Relaxed structures from a DFT study of a free-standing (-111) film of 5 cation layers cut from monoclinic (P21/c) HfO2; with 4 × (O replaced by 2 F) on each face per 44 Å² cell

They can include metastable forms, forms that only their symmetry keeps from distorting, and reference structures, such as a clean host or a free molecule. Many lattices were held, and may come from another functional. Learned potentials proposed many of the starting structures, and made any amorphous part.

A film (16 F, 20 Hf and 32 O atoms), relaxed in r2SCAN+rVV10:
68
Lattice="6.6928 0 0 3.2212 6.5086 0 0 0 31.7" pbc="T T F"
F 3.744 4.398 6.99
F 4.925 0.701 7.632
F 0.789 1.555 8.119
F 5.422 5.972 8.198
F 8.406 4.428 8.518
O 5.677 3.471 8.745
Hf 3.841 4.401 8.85
Hf 5.49 1.543 9.238
O 3.465 2.36 9.259
Hf 2.096 0.941 9.573
F 3.215 6.343 9.582
Hf 6.996 4.337 9.952
F 7.353 6.44 9.991
O 7.371 2.302 10.335
O 5.193 5.278 10.496
F 2.389 4.375 10.85
O 5.169 1.87 11.418
O 2.354 1.067 11.787
O 6.922 4.193 12.074
Hf 7.068 1.944 12.372
O 3.398 6.428 12.493
Hf 5.354 5.572 12.582
O 4.063 4.015 12.943
Hf 8.823 4.899 12.902
Hf 3.887 1.979 12.989
O 7.31 6.325 13.364
O 1.897 2.873 13.577
O 5.781 2.081 13.948
O 5.128 6.012 14.606
O 9.036 5.182 14.983
O 3.618 1.763 15.196
Hf 7.043 6.103 15.501
O 6.871 4.062 15.59
Hf 2.121 3.151 15.767
Hf 5.566 2.533 15.932
O 0.815 1.621 16.11
Hf 3.865 6.089 16.198
O 4.068 3.921 16.503
O 5.344 0.501 16.717
O 5.779 6.18 17.093
O 1.906 3.603 17.751
O 5.79 2.81 18.122
O 3.598 5.867 18.335
Hf 3.8 3.704 18.71
Hf 5.556 0.785 18.797
O 3.624 1.668 18.756
Hf 2.333 0.111 19.117
O 7.51 5.764 19.207
Hf 7.311 3.739 19.327
O 0.764 1.49 19.625
O 5.332 4.616 19.912
O 2.517 3.813 20.282
F 5.298 1.309 20.849
O 2.493 0.405 21.203
O 7.008 3.381 21.364
Hf 0.69 1.346 21.747
F 3.556 5.751 21.71
Hf 5.591 4.742 22.125
F 7.693 5.849 22.116
O 4.222 3.323 22.44
Hf 2.197 4.14 22.462
Hf 3.845 1.282 22.85
O 2.009 2.212 22.954
F 5.973 1.256 23.181
F 5.489 6.22 23.502
F 6.899 4.128 23.58
F 2.762 4.982 24.068
F 3.942 1.288 24.71

A film (16 F, 20 Hf and 32 O atoms), relaxed in r2SCAN+rVV10:
68
Lattice="6.6928 0 0 3.2212 6.5086 0 0 0 31.7" pbc="T T F"
F 3.625 3.658 6.983
F 1.087 1.571 7.763
F 4.949 5.651 7.905
F 8.35 4.196 8.479
Hf 3.755 4.184 8.778
F 7.128 6.387 8.761
O 5.579 3.244 8.921
F 9.749 6.282 9.236
Hf 1.943 0.762 9.266
O 3.385 2.173 9.36
Hf 5.238 1.381 9.701
Hf 6.987 4.259 9.957
O 7.287 2.064 10.278
O 5.246 5.377 10.378
F 2.479 4.091 10.81
F 7.861 6.06 10.932
O 5.136 1.958 11.55
O 2.369 1.096 11.94
O 6.873 4.082 12.035
Hf 7.131 1.95 12.426
O 3.412 6.429 12.397
Hf 5.37 5.598 12.567
Hf 8.801 4.956 12.799
O 4.055 4.049 12.956
Hf 3.823 2.021 13.115
O 7.293 6.295 13.411
O 1.878 2.948 13.616
O 5.8 2.029 13.993
O 5.115 6.05 14.589
O 9.037 5.221 14.955
O 3.601 1.793 15.23
Hf 7.048 6.109 15.512
O 6.859 4.086 15.614
Hf 2.111 3.211 15.788
Hf 5.57 2.551 15.96
O 0.823 1.657 16.143
Hf 3.86 6.121 16.187
O 4.061 3.952 16.51
O 5.338 0.522 16.726
O 5.769 6.195 17.095
O 1.896 3.661 17.765
O 5.783 2.839 18.135
O 3.591 5.9 18.342
Hf 3.792 3.741 18.721
Hf 5.55 0.811 18.808
O 3.613 1.702 18.751
Hf 2.324 0.145 19.116
O 7.5 5.799 19.222
Hf 7.3 3.773 19.341
O 0.757 1.524 19.633
O 5.324 4.648 19.921
O 2.509 3.844 20.292
F 5.289 1.342 20.856
O 2.485 0.436 21.208
O 6.999 3.413 21.376
F 3.547 5.784 21.72
Hf 0.685 1.378 21.754
Hf 5.583 4.776 22.134
F 7.686 5.882 22.126
O 4.214 3.356 22.449
Hf 2.189 4.173 22.473
Hf 3.839 1.315 22.857
O 2.002 2.244 22.962
F 5.966 1.287 23.188
F 5.482 6.254 23.51
F 6.892 4.162 23.59
F 2.755 5.013 24.079
F 3.937 1.321 24.717

A film (16 F, 20 Hf and 32 O atoms), relaxed in r2SCAN+rVV10:
68
Lattice="6.6928 0 0 3.2212 6.5086 0 0 0 31.7" pbc="T T F"
F 3.763 4.412 7.004
F 4.941 0.712 7.643
F 0.808 1.566 8.127
F 5.443 5.983 8.209
F 8.426 4.441 8.53
O 5.697 3.483 8.755
Hf 3.861 4.413 8.864
Hf 5.51 1.555 9.247
O 3.484 2.373 9.27
Hf 2.116 0.953 9.582
F 3.236 6.356 9.594
Hf 7.015 4.35 9.962
F 7.372 6.452 10.002
O 7.393 2.315 10.343
O 5.212 5.289 10.508
F 2.408 4.388 10.861
O 5.189 1.881 11.425
O 2.374 1.076 11.796
O 6.942 4.205 12.085
Hf 7.09 1.955 12.378
O 3.418 6.439 12.506
Hf 5.374 5.582 12.595
Hf 8.842 4.91 12.914
Hf 3.905 1.989 12.996
O 4.082 4.025 12.952
O 7.33 6.337 13.379
O 1.916 2.884 13.584
O 5.799 2.091 13.95
O 5.149 6.016 14.621
O 9.058 5.189 14.995
O 3.639 1.776 15.207
Hf 7.061 6.112 15.519
O 6.886 4.072 15.601
Hf 2.135 3.165 15.777
Hf 5.59 2.529 15.93
O 0.832 1.629 16.093
Hf 3.887 6.107 16.212
O 4.096 3.929 16.517
O 5.365 0.504 16.73
O 5.801 6.212 17.113
O 1.915 3.603 17.755
O 5.821 2.789 18.112
O 3.624 5.887 18.348
Hf 3.853 3.702 18.67
Hf 5.588 0.778 18.826
O 3.665 1.677 18.812
Hf 2.362 0.106 19.158
O 7.536 5.761 19.217
Hf 7.292 3.742 19.339
O 0.799 1.526 19.674
O 5.362 4.608 19.863
O 2.521 3.829 20.223
F 5.367 1.133 20.906
O 2.583 0.412 21.24
O 7.058 3.457 21.448
F 3.604 5.801 21.49
Hf 0.753 1.373 21.79
O 4.277 3.16 22.089
Hf 2.375 4.112 22.226
Hf 5.531 4.722 22.318
F 7.726 5.713 22.504
Hf 3.904 1.268 22.842
O 2.074 2.304 22.959
F 6.05 1.176 23.213
F 5.522 6.387 23.542
F 3.514 4.866 23.681
F 6.352 3.935 23.844
F 4.015 1.504 24.696
